Ta7Ir (Im-3m)

This crystal was modelled from V7Co (Im-3m; itself a constructed crystal) by replacing V by Ta, then replacing Co by Ir.

Our DFT code relaxed the cell in r2SCAN, with our DFT code's soft PAW datasets, plane waves to 500 eV, Gaussian smearing of 0.1 eV. A copy was also relaxed with the hybrid HSE06 (our DFT code), PBEsol (our DFT code) and the machine-learned potential PET-OMat-S.

Computing times, on virtual CPUs of a shared AMD EPYC server
Method | k-points | One run
r2SCAN (our DFT code) | 8×8×8 | 36 s on 1 CPU
r2SCAN (VASP) | 8×8×8 | not given
PBEsol (our DFT code) | 8×8×8 | 22 s on 1 CPU
MS-B86bl (VASP) | 8×8×8 | not given
r2SCAN (our DFT code, second run) | 8×8×8 | 52 s on 2 CPUs
HSE06 (our DFT code) | 7×7×7 | 42 s on 8 CPUs
HSE12s (our DFT code) | 7×7×7 | 44 s on 8 CPUs
PET-OMat-S | n/a | under 1 s on 1 CPU
One run is the wall time to compute the 8-atom cell from scratch, at fixed geometry with those k-points, plus any analysis of its bands, orbitals and charges, which differs between methods.

HSE06 tends to make a metal's bands too wide and its moments too large, so a GGA is often nearer to measurement. The density of states is a broadened average over interpolated bands, and can be 20% or more from the value at the Fermi level itself.

The crystal is cubic, Im-3m (No. 229), with a = 6.521 Å. Its sites are Ta 6b (0, 0, 1/2), 8c (1/4, 1/4, 1/4); Ir 2a (0, 0, 0).

Property | r2SCAN | HSE06 | PBEsol | PET-OMat-S
Formation energy (eV/atom) | −0.221 | −0.251 | −0.200 | −0.217
Volume per atom (Å³) | 17.33 | 17.30 | 17.00 | 17.58
Bulk modulus (GPa) | 225 | 225 | 229 | 214
Density of states at E_F (states/eV per atom) | 0.86 | 0.72 | 0.89 | n/a
Shear modulus (GPa) | 52 | n/a | 59 | 62
Debye temperature from elasticity (K) | 224 | n/a | 238 | 245
Highest phonon at Γ (cm⁻¹) | n/a | 192 | 191 | 182

It has no band gap in r2SCAN, and the states at the Fermi level are mainly Ta d. It has none in HSE06 or HSE12s either.

At 0 K, PBEsol finds no imaginary vibration at the zone centre.